Relaxed crystal structures

Mo24AgSi7 (Im-3), relaxed in r2SCAN:
{"group": "Im-3", "cell": {"a": 9.801}, "sites": [["Mo", "24g", 0, 0.1265, 0.2545], ["Mo", "24g", 0, 0.3748, 0.2501], ["Ag", "2a", 0, 0, 0], ["Si", "6b", 0, 0.5, 0.5], ["Si", "8c", 0.25, 0.25, 0.25]]}

Mo24IrSi7 (Im-3), relaxed in r2SCAN:
{"group": "Im-3", "cell": {"a": 9.793}, "sites": [["Mo", "24g", 0, 0.1266, 0.2522], ["Mo", "24g", 0, 0.3748, 0.2493], ["Ir", "2a", 0, 0, 0], ["Si", "6b", 0, 0.5, 0.5], ["Si", "8c", 0.25, 0.25, 0.25]]}

Mo24Si7P (Im-3), relaxed in r2SCAN:
{"group": "Im-3", "cell": {"a": 9.762}, "sites": [["Mo", "24g", 0, 0.1248, 0.2492], ["Mo", "24g", 0, 0.3751, 0.2505], ["Si", "6b", 0, 0.5, 0.5], ["Si", "8c", 0.25, 0.25, 0.25], ["P", "2a", 0, 0, 0]]}

Mo24Si7P (Im-3), relaxed in PBEsol:
{"group": "Im-3", "cell": {"a": 9.713}, "sites": [["Mo", "24g", 0, 0.1248, 0.249], ["Mo", "24g", 0, 0.3751, 0.2505], ["Si", "6b", 0, 0.5, 0.5], ["Si", "8c", 0.25, 0.25, 0.25], ["P", "2a", 0, 0, 0]]}

Mo24InSi7 (Im-3), relaxed in r2SCAN:
{"group": "Im-3", "cell": {"a": 9.823}, "sites": [["Mo", "24g", 0, 0.1271, 0.2567], ["Mo", "24g", 0, 0.375, 0.2501], ["In", "2a", 0, 0, 0], ["Si", "6b", 0, 0.5, 0.5], ["Si", "8c", 0.25, 0.25, 0.25]]}

Mo24AuSi7 (Im-3), relaxed in r2SCAN:
{"group": "Im-3", "cell": {"a": 9.806}, "sites": [["Mo", "24g", 0, 0.1268, 0.2549], ["Mo", "24g", 0, 0.3749, 0.2502], ["Au", "2a", 0, 0, 0], ["Si", "6b", 0, 0.5, 0.5], ["Si", "8c", 0.25, 0.25, 0.25]]}

Mo24GaSi7 (Im-3), relaxed in r2SCAN:
{"group": "Im-3", "cell": {"a": 9.782}, "sites": [["Mo", "24g", 0, 0.1256, 0.2519], ["Mo", "24g", 0, 0.3749, 0.2501], ["Ga", "2a", 0, 0, 0], ["Si", "6b", 0, 0.5, 0.5], ["Si", "8c", 0.25, 0.25, 0.25]]}

Mo24ZnSi7 (Im-3), relaxed in r2SCAN:
{"group": "Im-3", "cell": {"a": 9.777}, "sites": [["Mo", "24g", 0, 0.1254, 0.2515], ["Mo", "24g", 0, 0.3748, 0.2499], ["Zn", "2a", 0, 0, 0], ["Si", "6b", 0, 0.5, 0.5], ["Si", "8c", 0.25, 0.25, 0.25]]}
